Relaxed structures from a DFT study of an adlayer of acac on Sc/Si-terminated ScSi(010) (axes c < a < b)

They can include metastable forms and reference structures, such as a clean host or a free molecule. Learned potentials proposed many of the starting structures, and made any amorphous part.

A slab (C5H7O2Sc32Si32), relaxed in rev-vdW-DF2 with the first 32 atoms held:
78
Lattice="10.8048 0 0 -0.896 10.7675 0 0 0 27.5" pbc="T T F"
Sc 0.619 0.673 6
Sc 6.022 0.673 6
Sc 3.096 3.365 6
Sc 8.499 3.365 6
Sc 0.171 6.057 6
Sc 5.574 6.057 6
Sc 2.648 8.749 6
Sc 8.051 8.749 6
Si 3.321 0.673 6.562
Si 8.723 0.673 6.562
Si 0.395 3.365 6.562
Si 5.798 3.365 6.562
Si 2.873 6.057 6.562
Si 8.275 6.057 6.562
Si -0.053 8.749 6.562
Si 5.35 8.749 6.562
Si 4.559 2.019 8.182
Si 9.961 2.019 8.182
Si 1.634 4.711 8.182
Si 7.036 4.711 8.182
Si 4.111 7.403 8.182
Si 9.514 7.403 8.182
Si 1.186 10.095 8.182
Si 6.588 10.095 8.182
Sc 1.858 2.019 8.744
Sc 7.26 2.019 8.744
Sc 4.335 4.711 8.744
Sc 9.738 4.711 8.744
Sc 1.41 7.403 8.744
Sc 6.812 7.403 8.744
Sc 3.887 10.095 8.744
Sc 9.289 10.095 8.744
Sc 4.563 2.016 10.93
Sc 9.962 2.018 10.944
Sc 1.636 4.709 10.947
Sc 7.037 4.711 10.933
Sc 4.112 7.402 10.944
Sc 9.512 7.404 10.929
Sc 1.185 10.093 10.933
Sc 6.587 10.096 10.937
Si 1.861 2.019 11.504
Si 7.265 2.022 11.497
Si 4.335 4.707 11.505
Si 9.741 4.71 11.505
Si 1.411 7.399 11.505
Si 6.807 7.4 11.492
Si 3.884 10.089 11.497
Si 9.291 10.1 11.492
Si 0.622 0.673 13.15
Si 3.119 3.344 13.122
Si 0.149 6.077 13.115
Si 6.025 0.67 13.159
Si 8.502 3.371 13.156
Si 5.573 6.054 13.15
Si 2.643 8.745 13.156
Si 8.045 8.754 13.154
Sc 3.325 0.666 13.573
Sc 8.726 0.675 13.579
Sc 5.804 3.361 13.573
Sc 8.266 6.068 13.569
Sc 5.348 8.745 13.579
Sc -0.065 8.756 13.569
Sc 0.425 3.393 13.736
Sc 2.847 6.024 13.737
O 0.596 3.665 15.725
O 2.585 5.827 15.725
H 8.985 3.652 16.806
C 0.22 4.286 16.786
C 1.936 6.149 16.787
H 2.397 8.234 16.812
C 0.832 5.444 17.298
C 9.841 3.691 17.502
C 2.432 7.376 17.505
H 10.069 2.649 17.778
H 3.49 7.235 17.778
H 0.397 5.843 18.215
H 9.558 4.251 18.401
H 1.853 7.608 18.406

A slab (C5H7O2Sc32Si32), relaxed in rev-vdW-DF2 with the first 32 atoms held:
78
Lattice="10.8048 0 0 -0.896 10.7675 0 0 0 27.5" pbc="T T F"
Sc 0.619 0.673 6
Sc 6.022 0.673 6
Sc 3.096 3.365 6
Sc 8.499 3.365 6
Sc 0.171 6.057 6
Sc 5.574 6.057 6
Sc 2.648 8.749 6
Sc 8.051 8.749 6
Si 3.321 0.673 6.562
Si 8.723 0.673 6.562
Si 0.395 3.365 6.562
Si 5.798 3.365 6.562
Si 2.873 6.057 6.562
Si 8.275 6.057 6.562
Si -0.053 8.749 6.562
Si 5.35 8.749 6.562
Si 4.559 2.019 8.182
Si 9.961 2.019 8.182
Si 1.634 4.711 8.182
Si 7.036 4.711 8.182
Si 4.111 7.403 8.182
Si 9.514 7.403 8.182
Si 1.186 10.095 8.182
Si 6.588 10.095 8.182
Sc 1.858 2.019 8.744
Sc 7.26 2.019 8.744
Sc 4.335 4.711 8.744
Sc 9.738 4.711 8.744
Sc 1.41 7.403 8.744
Sc 6.812 7.403 8.744
Sc 3.887 10.095 8.744
Sc 9.289 10.095 8.744
Sc 4.56 2.018 10.929
Sc 9.961 2.02 10.944
Sc 1.632 4.712 10.947
Sc 7.035 4.71 10.933
Sc 4.11 7.403 10.944
Sc 9.51 7.406 10.931
Sc 1.186 10.096 10.933
Sc 6.59 10.093 10.937
Si 1.857 2.022 11.505
Si 7.265 2.021 11.493
Si 4.332 4.712 11.505
Si 9.738 4.714 11.505
Si 1.406 7.402 11.505
Si 6.807 7.399 11.497
Si 3.885 10.089 11.493
Si 9.292 10.1 11.497
Si 3.118 3.345 13.115
Si 0.149 6.077 13.123
Si 0.625 0.677 13.156
Si 6.027 0.668 13.154
Si 8.499 3.367 13.15
Si 5.57 6.051 13.156
Si 2.646 8.748 13.15
Si 8.047 8.752 13.159
Sc 3.332 0.665 13.569
Sc 8.724 0.676 13.579
Sc 5.806 3.354 13.569
Sc 8.268 6.061 13.573
Sc 5.346 8.747 13.579
Sc -0.058 8.755 13.573
Sc 0.42 3.397 13.736
Sc 2.842 6.028 13.737
O 0.679 3.59 15.725
O 2.669 5.753 15.726
H 0.874 1.179 16.805
C 1.33 3.266 16.785
C 3.044 5.131 16.786
H 5.085 5.762 16.81
C 2.434 3.971 17.297
C 0.837 2.035 17.5
C 4.227 5.726 17.504
H 10.584 2.174 17.775
H 4 6.769 17.778
H 2.869 3.571 18.213
H 1.418 1.801 18.4
H 4.508 5.167 18.405

A slab (C5H7O2Sc32Si32), relaxed in rev-vdW-DF2 with the first 32 atoms held:
78
Lattice="10.8048 0 0 -0.896 10.7675 0 0 0 27.5" pbc="T T F"
Sc 0.619 0.673 6
Sc 6.022 0.673 6
Sc 3.096 3.365 6
Sc 8.499 3.365 6
Sc 0.171 6.057 6
Sc 5.574 6.057 6
Sc 2.648 8.749 6
Sc 8.051 8.749 6
Si 3.321 0.673 6.562
Si 8.723 0.673 6.562
Si 0.395 3.365 6.562
Si 5.798 3.365 6.562
Si 2.873 6.057 6.562
Si 8.275 6.057 6.562
Si -0.053 8.749 6.562
Si 5.35 8.749 6.562
Si 4.559 2.019 8.182
Si 9.961 2.019 8.182
Si 1.634 4.711 8.182
Si 7.036 4.711 8.182
Si 4.111 7.403 8.182
Si 9.514 7.403 8.182
Si 1.186 10.095 8.182
Si 6.588 10.095 8.182
Sc 1.858 2.019 8.744
Sc 7.26 2.019 8.744
Sc 4.335 4.711 8.744
Sc 9.738 4.711 8.744
Sc 1.41 7.403 8.744
Sc 6.812 7.403 8.744
Sc 3.887 10.095 8.744
Sc 9.289 10.095 8.744
Sc 4.56 2.018 10.944
Sc 9.965 2.016 10.931
Sc 1.635 4.711 10.934
Sc 7.038 4.709 10.947
Sc 4.11 7.404 10.929
Sc 9.514 7.402 10.944
Sc 1.185 10.096 10.937
Sc 6.588 10.093 10.934
Si 1.863 2.022 11.497
Si 7.264 2.019 11.505
Si 4.339 4.71 11.505
Si 9.737 4.707 11.505
Si 1.405 7.4 11.493
Si 6.814 7.399 11.505
Si 3.889 10.1 11.493
Si 9.287 10.089 11.497
Si 8.521 3.344 13.123
Si 5.552 6.077 13.116
Si 0.623 0.67 13.159
Si 6.024 0.673 13.15
Si 3.1 3.371 13.156
Si 0.171 6.054 13.15
Si 8.045 8.745 13.156
Si 2.643 8.754 13.154
Sc 3.324 0.675 13.579
Sc 8.728 0.666 13.573
Sc 0.402 3.361 13.573
Sc 2.864 6.068 13.569
Sc -0.054 8.745 13.579
Sc 5.338 8.756 13.569
Sc 5.828 3.392 13.737
Sc 8.25 6.024 13.737
O 6.003 3.662 15.726
O 7.994 5.826 15.726
H 3.606 3.631 16.846
C 5.645 4.268 16.801
C 7.36 6.132 16.802
H 7.825 8.217 16.848
C 6.264 5.42 17.32
C 4.473 3.663 17.529
C 7.866 7.35 17.529
H 4.707 2.619 17.791
H 8.926 7.204 17.791
H 5.844 5.806 18.248
H 4.203 4.213 18.439
H 7.296 7.573 18.439

A slab (C5H7O2Sc32Si32), relaxed in rev-vdW-DF2 with the first 32 atoms held:
78
Lattice="10.8048 0 0 -0.896 10.7675 0 0 0 27.5" pbc="T T F"
Sc 0.619 0.673 6
Sc 6.022 0.673 6
Sc 3.096 3.365 6
Sc 8.499 3.365 6
Sc 0.171 6.057 6
Sc 5.574 6.057 6
Sc 2.648 8.749 6
Sc 8.051 8.749 6
Si 3.321 0.673 6.562
Si 8.723 0.673 6.562
Si 0.395 3.365 6.562
Si 5.798 3.365 6.562
Si 2.873 6.057 6.562
Si 8.275 6.057 6.562
Si -0.053 8.749 6.562
Si 5.35 8.749 6.562
Si 4.559 2.019 8.182
Si 9.961 2.019 8.182
Si 1.634 4.711 8.182
Si 7.036 4.711 8.182
Si 4.111 7.403 8.182
Si 9.514 7.403 8.182
Si 1.186 10.095 8.182
Si 6.588 10.095 8.182
Sc 1.858 2.019 8.744
Sc 7.26 2.019 8.744
Sc 4.335 4.711 8.744
Sc 9.738 4.711 8.744
Sc 1.41 7.403 8.744
Sc 6.812 7.403 8.744
Sc 3.887 10.095 8.744
Sc 9.289 10.095 8.744
Sc 4.555 2.028 10.948
Sc 9.958 2.01 10.934
Sc 1.624 4.7 10.935
Sc 7.024 4.719 10.937
Sc 4.118 7.405 10.935
Sc 9.509 7.402 10.94
Sc 1.189 10.095 10.937
Sc 6.605 10.103 10.942
Si 1.859 2.016 11.517
Si 7.253 2.023 11.497
Si 4.323 4.713 11.516
Si 9.729 4.712 11.481
Si 1.408 7.392 11.505
Si 6.813 7.41 11.512
Si 3.91 10.12 11.453
Si 9.303 10.084 11.509
Si 2.698 8.765 13
Si 0.596 0.677 13.12
Si 6.009 0.672 13.148
Si 0.139 6.049 13.125
Si 3.09 3.367 13.16
Si 8.492 3.369 13.156
Si 5.568 6.059 13.154
Si 8.075 8.755 13.188
Sc 8.715 0.685 13.58
Sc 0.378 3.368 13.578
Sc 5.799 3.362 13.588
Sc 8.27 6.054 13.578
Sc 5.344 8.757 13.609
Sc 2.826 6.096 13.742
Sc 0.04 8.748 13.693
Sc 3.292 0.632 13.768
H 3.986 9.495 15.571
O 1.992 10.763 15.649
O 2.608 6.511 15.715
C 2.559 7.827 15.763
H 4.701 7.804 15.847
C 1.309 8.502 16.03
C 3.877 8.512 16.071
C 1.113 9.889 16.101
H 0.355 0.498 16.201
H 0.507 7.851 16.398
C -0.087 10.463 16.806
H 9.961 9.699 17.033
H 3.941 8.73 17.153
H 1.14 0.148 17.756

A slab (C5H7O2Sc32Si32), relaxed in rev-vdW-DF2 with the first 32 atoms held:
78
Lattice="10.8048 0 0 -0.896 10.7675 0 0 0 27.5" pbc="T T F"
Sc 0.619 0.673 6
Sc 6.022 0.673 6
Sc 3.096 3.365 6
Sc 8.499 3.365 6
Sc 0.171 6.057 6
Sc 5.574 6.057 6
Sc 2.648 8.749 6
Sc 8.051 8.749 6
Si 3.321 0.673 6.562
Si 8.723 0.673 6.562
Si 0.395 3.365 6.562
Si 5.798 3.365 6.562
Si 2.873 6.057 6.562
Si 8.275 6.057 6.562
Si -0.053 8.749 6.562
Si 5.35 8.749 6.562
Si 4.559 2.019 8.182
Si 9.961 2.019 8.182
Si 1.634 4.711 8.182
Si 7.036 4.711 8.182
Si 4.111 7.403 8.182
Si 9.514 7.403 8.182
Si 1.186 10.095 8.182
Si 6.588 10.095 8.182
Sc 1.858 2.019 8.744
Sc 7.26 2.019 8.744
Sc 4.335 4.711 8.744
Sc 9.738 4.711 8.744
Sc 1.41 7.403 8.744
Sc 6.812 7.403 8.744
Sc 3.887 10.095 8.744
Sc 9.289 10.095 8.744
Sc 4.574 2.02 10.938
Sc 9.967 2.022 10.935
Sc 1.634 4.725 10.938
Sc 7.037 4.696 10.938
Sc 4.097 7.402 10.938
Sc 9.509 7.399 10.935
Sc 1.189 10.1 10.935
Sc 6.585 10.089 10.935
Si 1.862 2.023 11.475
Si 7.273 2.007 11.518
Si 4.335 4.711 11.493
Si 9.738 4.71 11.5
Si 1.398 7.414 11.518
Si 6.809 7.398 11.475
Si 3.887 10.095 11.5
Si 9.29 10.094 11.534
Si 0.647 0.702 13.106
Si 8.024 8.719 13.107
Si 6.027 0.67 13.16
Si 3.097 3.365 13.152
Si 8.503 3.359 13.16
Si 0.168 6.061 13.16
Si 5.574 6.057 13.153
Si 2.643 8.752 13.16
Sc 3.323 0.678 13.574
Sc 0.401 3.367 13.574
Sc 5.794 3.368 13.576
Sc 2.876 6.053 13.576
Sc 8.27 6.054 13.574
Sc 5.348 8.744 13.574
Sc 8.75 0.647 13.754
Sc -0.08 8.773 13.752
O 9.086 0.357 15.707
O -0.394 9.081 15.706
C 9.298 0.242 16.971
C -0.525 9.282 16.97
H 8.567 2.162 17.569
H 0.264 7.411 17.646
H 1.451 8.716 17.567
C 9.36 10.165 17.563
H 7.367 0.867 17.651
C 8.426 1.104 17.846
C 0.409 8.486 17.844
H 9.394 10.203 18.652
H 8.635 0.977 18.915
H 0.266 8.681 18.913

A slab (C10H14O4Sc32Si32), relaxed in rev-vdW-DF2 with the first 32 atoms held:
92
Lattice="10.8048 0 0 -0.896 10.7675 0 0 0 27.5" pbc="T T F"
Sc 0.619 0.673 6
Sc 6.022 0.673 6
Sc 3.096 3.365 6
Sc 8.499 3.365 6
Sc 0.171 6.057 6
Sc 5.574 6.057 6
Sc 2.648 8.749 6
Sc 8.051 8.749 6
Si 3.321 0.673 6.562
Si 8.723 0.673 6.562
Si 0.395 3.365 6.562
Si 5.798 3.365 6.562
Si 2.873 6.057 6.562
Si 8.275 6.057 6.562
Si -0.053 8.749 6.562
Si 5.35 8.749 6.562
Si 4.559 2.019 8.182
Si 9.961 2.019 8.182
Si 1.634 4.711 8.182
Si 7.036 4.711 8.182
Si 4.111 7.403 8.182
Si 9.514 7.403 8.182
Si 1.186 10.095 8.182
Si 6.588 10.095 8.182
Sc 1.858 2.019 8.744
Sc 7.26 2.019 8.744
Sc 4.335 4.711 8.744
Sc 9.738 4.711 8.744
Sc 1.41 7.403 8.744
Sc 6.812 7.403 8.744
Sc 3.887 10.095 8.744
Sc 9.289 10.095 8.744
Sc 4.564 2.016 10.936
Sc 9.966 2.016 10.936
Sc 1.638 4.71 10.941
Sc 7.04 4.71 10.941
Sc 4.112 7.402 10.934
Sc 9.514 7.402 10.934
Sc 1.186 10.094 10.931
Sc 6.588 10.094 10.931
Si 1.866 2.021 11.503
Si 7.268 2.021 11.503
Si 4.339 4.707 11.511
Si 9.742 4.707 11.511
Si 1.409 7.399 11.499
Si 6.811 7.399 11.499
Si 3.887 10.094 11.495
Si 9.289 10.094 11.495
Si 3.125 3.349 13.117
Si 8.527 3.349 13.117
Si 0.15 6.075 13.106
Si 5.552 6.075 13.106
Si 0.627 0.672 13.151
Si 6.029 0.672 13.151
Si 2.638 8.749 13.153
Si 8.04 8.749 13.153
Sc 3.328 0.667 13.579
Sc 8.73 0.667 13.579
Sc -0.063 8.754 13.574
Sc 5.34 8.754 13.574
Sc 0.434 3.388 13.74
Sc 5.837 3.388 13.74
Sc 2.839 6.037 13.737
Sc 8.242 6.037 13.737
O 0.619 3.675 15.729
O 6.022 3.676 15.729
O 2.585 5.837 15.728
O 7.99 5.837 15.728
H 3.608 3.644 16.813
H 9.01 3.642 16.812
C 0.241 4.276 16.798
C 5.644 4.277 16.799
C 1.952 6.141 16.805
C 7.357 6.141 16.805
H 2.379 8.234 16.859
H 7.785 8.234 16.86
C 0.861 5.425 17.326
C 6.266 5.426 17.326
C 4.464 3.669 17.508
C 9.865 3.667 17.507
C 2.461 7.36 17.529
C 7.867 7.36 17.53
H 3.535 7.231 17.743
H 8.941 7.23 17.742
H 4.701 2.627 17.775
H 10.102 2.624 17.773
H 0.44 5.808 18.256
H 5.845 5.81 18.256
H 4.179 4.22 18.413
H 9.58 4.217 18.413
H 1.922 7.562 18.463
H 7.329 7.562 18.463

A slab (C10H14O4Sc32Si32), relaxed in rev-vdW-DF2 with the first 32 atoms held:
92
Lattice="10.8048 0 0 -0.896 10.7675 0 0 0 27.5" pbc="T T F"
Sc 0.619 0.673 6
Sc 6.022 0.673 6
Sc 3.096 3.365 6
Sc 8.499 3.365 6
Sc 0.171 6.057 6
Sc 5.574 6.057 6
Sc 2.648 8.749 6
Sc 8.051 8.749 6
Si 3.321 0.673 6.562
Si 8.723 0.673 6.562
Si 0.395 3.365 6.562
Si 5.798 3.365 6.562
Si 2.873 6.057 6.562
Si 8.275 6.057 6.562
Si -0.053 8.749 6.562
Si 5.35 8.749 6.562
Si 4.559 2.019 8.182
Si 9.961 2.019 8.182
Si 1.634 4.711 8.182
Si 7.036 4.711 8.182
Si 4.111 7.403 8.182
Si 9.514 7.403 8.182
Si 1.186 10.095 8.182
Si 6.588 10.095 8.182
Sc 1.858 2.019 8.744
Sc 7.26 2.019 8.744
Sc 4.335 4.711 8.744
Sc 9.738 4.711 8.744
Sc 1.41 7.403 8.744
Sc 6.812 7.403 8.744
Sc 3.887 10.095 8.744
Sc 9.289 10.095 8.744
Sc 4.563 2.017 10.936
Sc 9.966 2.017 10.936
Sc 1.637 4.71 10.941
Sc 7.039 4.71 10.941
Sc 4.111 7.402 10.934
Sc 9.513 7.402 10.934
Sc 1.185 10.094 10.931
Sc 6.587 10.094 10.931
Si 1.865 2.022 11.503
Si 7.268 2.022 11.503
Si 4.338 4.707 11.511
Si 9.741 4.707 11.511
Si 1.408 7.399 11.499
Si 6.81 7.399 11.499
Si 3.886 10.095 11.495
Si 9.289 10.095 11.495
Si 3.123 3.349 13.117
Si 8.526 3.349 13.117
Si 0.148 6.075 13.106
Si 5.55 6.075 13.105
Si 0.626 0.672 13.151
Si 6.028 0.672 13.151
Si 2.637 8.749 13.153
Si 8.039 8.749 13.153
Sc 3.327 0.667 13.578
Sc 8.729 0.667 13.578
Sc -0.064 8.754 13.574
Sc 5.338 8.754 13.574
Sc 0.433 3.388 13.74
Sc 5.835 3.388 13.74
Sc 2.837 6.038 13.737
Sc 8.239 6.038 13.737
O 0.615 3.676 15.729
O 6.016 3.675 15.729
O 2.574 5.845 15.728
O 7.976 5.844 15.728
H 3.589 3.645 16.79
H 8.992 3.645 16.791
C 0.221 4.287 16.788
C 5.623 4.286 16.788
C 1.924 6.16 16.793
C 7.326 6.16 16.793
H 2.338 8.257 16.823
H 7.74 8.256 16.824
C 0.831 5.445 17.309
C 6.232 5.445 17.309
C 4.439 3.68 17.492
C 9.842 3.68 17.492
C 2.416 7.393 17.506
C 7.818 7.391 17.507
H 3.487 7.273 17.737
H 8.889 7.272 17.737
H 4.678 2.64 17.771
H 10.081 2.64 17.77
H 0.396 5.838 18.229
H 5.798 5.838 18.229
H 4.144 4.237 18.39
H 9.547 4.237 18.39
H 1.862 7.604 18.429
H 7.265 7.603 18.43

A slab (C10H14O4Sc32Si32), relaxed in rev-vdW-DF2 with the first 32 atoms held:
92
Lattice="10.8048 0 0 -0.896 10.7675 0 0 0 27.5" pbc="T T F"
Sc 0.619 0.673 6
Sc 6.022 0.673 6
Sc 3.096 3.365 6
Sc 8.499 3.365 6
Sc 0.171 6.057 6
Sc 5.574 6.057 6
Sc 2.648 8.749 6
Sc 8.051 8.749 6
Si 3.321 0.673 6.562
Si 8.723 0.673 6.562
Si 0.395 3.365 6.562
Si 5.798 3.365 6.562
Si 2.873 6.057 6.562
Si 8.275 6.057 6.562
Si -0.053 8.749 6.562
Si 5.35 8.749 6.562
Si 4.559 2.019 8.182
Si 9.961 2.019 8.182
Si 1.634 4.711 8.182
Si 7.036 4.711 8.182
Si 4.111 7.403 8.182
Si 9.514 7.403 8.182
Si 1.186 10.095 8.182
Si 6.588 10.095 8.182
Sc 1.858 2.019 8.744
Sc 7.26 2.019 8.744
Sc 4.335 4.711 8.744
Sc 9.738 4.711 8.744
Sc 1.41 7.403 8.744
Sc 6.812 7.403 8.744
Sc 3.887 10.095 8.744
Sc 9.289 10.095 8.744
Sc 4.56 2.02 10.934
Sc 9.963 2.02 10.934
Sc 1.632 4.712 10.941
Sc 7.034 4.712 10.941
Sc 4.108 7.405 10.936
Sc 9.51 7.405 10.936
Sc 1.188 10.095 10.931
Sc 6.59 10.095 10.931
Si 1.861 2.023 11.499
Si 7.264 2.023 11.499
Si 4.333 4.715 11.511
Si 9.735 4.715 11.511
Si 1.403 7.4 11.503
Si 6.806 7.4 11.503
Si 3.889 10.095 11.495
Si 9.291 10.095 11.495
Si 3.121 3.346 13.106
Si 8.524 3.346 13.106
Si 0.146 6.072 13.117
Si 5.548 6.072 13.117
Si 0.632 0.673 13.153
Si 6.035 0.673 13.153
Si 2.643 8.75 13.151
Si 8.045 8.749 13.151
Sc 3.333 0.667 13.574
Sc 8.735 0.667 13.574
Sc -0.058 8.754 13.578
Sc 5.344 8.754 13.578
Sc 0.432 3.384 13.737
Sc 5.834 3.384 13.737
Sc 2.836 6.033 13.74
Sc 8.239 6.033 13.74
O 0.699 3.575 15.729
O 6.101 3.576 15.728
O 2.658 5.745 15.73
O 8.061 5.745 15.73
H 0.954 1.155 16.812
H 6.354 1.156 16.814
C 1.356 3.254 16.787
C 6.756 3.255 16.787
C 3.057 5.13 16.784
C 8.46 5.129 16.785
H -0.314 5.781 16.785
H 5.088 5.783 16.785
C 2.452 3.967 17.301
C 7.854 3.967 17.301
C 0.869 2.017 17.497
C 6.268 2.019 17.497
C 4.24 5.737 17.488
C 9.644 5.734 17.489
H 5.195 2.133 17.722
H 10.601 2.131 17.725
H 3.997 6.772 17.778
H 9.401 6.769 17.78
H 2.893 3.569 18.216
H 8.294 3.568 18.216
H 1.422 1.806 18.421
H 6.819 1.809 18.422
H 4.542 5.174 18.38
H 9.946 5.17 18.38

A slab (C10H14O4Sc32Si32), relaxed in rev-vdW-DF2 with the first 32 atoms held:
92
Lattice="10.8048 0 0 -0.896 10.7675 0 0 0 27.5" pbc="T T F"
Sc 0.619 0.673 6
Sc 6.022 0.673 6
Sc 3.096 3.365 6
Sc 8.499 3.365 6
Sc 0.171 6.057 6
Sc 5.574 6.057 6
Sc 2.648 8.749 6
Sc 8.051 8.749 6
Si 3.321 0.673 6.562
Si 8.723 0.673 6.562
Si 0.395 3.365 6.562
Si 5.798 3.365 6.562
Si 2.873 6.057 6.562
Si 8.275 6.057 6.562
Si -0.053 8.749 6.562
Si 5.35 8.749 6.562
Si 4.559 2.019 8.182
Si 9.961 2.019 8.182
Si 1.634 4.711 8.182
Si 7.036 4.711 8.182
Si 4.111 7.403 8.182
Si 9.514 7.403 8.182
Si 1.186 10.095 8.182
Si 6.588 10.095 8.182
Sc 1.858 2.019 8.744
Sc 7.26 2.019 8.744
Sc 4.335 4.711 8.744
Sc 9.738 4.711 8.744
Sc 1.41 7.403 8.744
Sc 6.812 7.403 8.744
Sc 3.887 10.095 8.744
Sc 9.289 10.095 8.744
Sc 4.56 2.02 10.939
Sc 9.963 2.018 10.928
Sc 1.638 4.711 10.938
Sc 7.04 4.708 10.939
Sc 4.113 7.401 10.938
Sc 9.514 7.402 10.938
Sc 1.184 10.097 10.927
Sc 6.588 10.091 10.939
Si 1.865 2.027 11.493
Si 7.26 2.016 11.506
Si 4.34 4.708 11.509
Si 9.742 4.712 11.505
Si 1.409 7.4 11.501
Si 6.816 7.399 11.508
Si 3.89 10.097 11.502
Si 9.282 10.088 11.493
Si 6.018 0.672 13.147
Si 8.524 3.342 13.122
Si 3.103 3.372 13.149
Si 0.174 6.061 13.146
Si 5.575 6.057 13.077
Si 8.045 8.743 13.149
Si 2.622 8.774 13.111
Si 0.617 0.675 13.154
Sc 3.31 0.682 13.574
Sc 8.729 0.665 13.577
Sc 0.405 3.36 13.577
Sc -0.062 8.759 13.574
Sc 5.832 3.389 13.746
Sc 8.256 6.023 13.743
Sc 2.893 6.094 13.735
Sc 5.314 8.726 13.736
O 5.996 3.679 15.738
O 7.994 5.843 15.736
O 3.062 6.364 15.73
O 5.053 8.538 15.73
H 5.701 0.217 16.706
H 0.606 6.388 16.715
H 3.564 3.752 16.788
C 5.616 4.313 16.788
C 7.329 6.176 16.784
C 2.651 7.019 16.758
H 7.705 8.27 16.769
C 4.361 8.892 16.756
C 6.232 5.467 17.301
C 3.25 8.189 17.258
C 1.432 6.456 17.445
C 4.81 10.159 17.439
C 4.413 3.742 17.491
C 7.795 7.429 17.477
H 8.862 7.329 17.734
H 4.608 2.69 17.754
H 1.64 5.426 17.778
H 5.854 10.046 17.774
H 2.78 8.62 18.143
H 5.776 5.889 18.196
H 1.114 7.055 18.307
H 4.183 10.425 18.298
H 4.145 4.301 18.396
H 7.219 7.652 18.384

A slab (C15H21O6Sc32Si32), relaxed in rev-vdW-DF2 with the first 32 atoms held:
106
Lattice="10.8048 0 0 -0.896 10.7675 0 0 0 27.5" pbc="T T F"
Sc 0.619 0.673 6
Sc 6.022 0.673 6
Sc 3.096 3.365 6
Sc 8.499 3.365 6
Sc 0.171 6.057 6
Sc 5.574 6.057 6
Sc 2.648 8.749 6
Sc 8.051 8.749 6
Si 3.321 0.673 6.562
Si 8.723 0.673 6.562
Si 0.395 3.365 6.562
Si 5.798 3.365 6.562
Si 2.873 6.057 6.562
Si 8.275 6.057 6.562
Si -0.053 8.749 6.562
Si 5.35 8.749 6.562
Si 4.559 2.019 8.182
Si 9.961 2.019 8.182
Si 1.634 4.711 8.182
Si 7.036 4.711 8.182
Si 4.111 7.403 8.182
Si 9.514 7.403 8.182
Si 1.186 10.095 8.182
Si 6.588 10.095 8.182
Sc 1.858 2.019 8.744
Sc 7.26 2.019 8.744
Sc 4.335 4.711 8.744
Sc 9.738 4.711 8.744
Sc 1.41 7.403 8.744
Sc 6.812 7.403 8.744
Sc 3.887 10.095 8.744
Sc 9.289 10.095 8.744
Sc 4.556 2.022 10.931
Sc 9.947 2.022 10.942
Sc 1.631 4.709 10.931
Sc 7.038 4.715 10.932
Sc 4.113 7.403 10.931
Sc 9.527 7.402 10.942
Sc 1.187 10.082 10.929
Sc 6.587 10.11 10.93
Si 1.848 2.014 11.481
Si 7.251 2.033 11.52
Si 4.335 4.712 11.533
Si 9.737 4.712 11.526
Si 1.418 7.391 11.518
Si 6.822 7.41 11.481
Si 3.887 10.097 11.492
Si 9.289 10.096 11.502
Si 0.634 0.659 13.099
Si 6.014 0.684 13.143
Si 3.061 3.338 13.101
Si 8.466 3.391 13.12
Si 0.202 6.034 13.118
Si 5.608 6.088 13.1
Si 2.655 8.742 13.14
Si 8.036 8.766 13.099
Sc 3.319 0.665 13.577
Sc 5.35 8.76 13.577
Sc 8.74 0.692 13.738
Sc -0.07 8.733 13.736
Sc 0.367 3.324 13.77
Sc 5.756 3.394 13.773
Sc 2.91 6.035 13.767
Sc 8.303 6.102 13.771
O 8.946 0.81 15.719
O 0.07 3.03 15.732
O 5.344 3.615 15.716
O 3.31 5.84 15.714
O 8.602 6.396 15.732
O -0.271 8.615 15.716
C 9.059 0.966 16.986
C -0.141 2.931 16.994
C 5.104 3.72 16.976
C 3.546 5.739 16.975
C 8.785 6.523 16.997
C -0.416 8.489 16.984
H 5.338 1.675 17.544
H 8.323 4.514 17.549
H 0.308 4.951 17.517
H 3.31 7.784 17.536
H 1.386 9.502 17.544
H 6.351 10.724 17.516
C 9.834 1.967 17.599
H 6.823 2.629 17.649
C 4.324 4.729 17.572
H 1.825 6.831 17.64
C 9.6 7.501 17.6
H 7.811 9.73 17.645
H -0.07 10.508 17.596
H 1.668 3.835 17.695
H 6.963 5.635 17.683
C 5.737 2.663 17.838
C 0.58 3.935 17.849
C 2.91 6.798 17.832
C 0.319 9.501 17.823
C 7.407 10.74 17.829
C 8.048 5.536 17.858
H 9.796 1.996 18.689
H 4.324 4.73 18.663
H 9.613 7.496 18.691
H 8.363 0.193 18.903
H 5.555 2.817 18.909
H 0.35 3.828 18.917
H 8.259 5.662 18.927
H 3.09 6.647 18.904
H 0.222 9.313 18.9
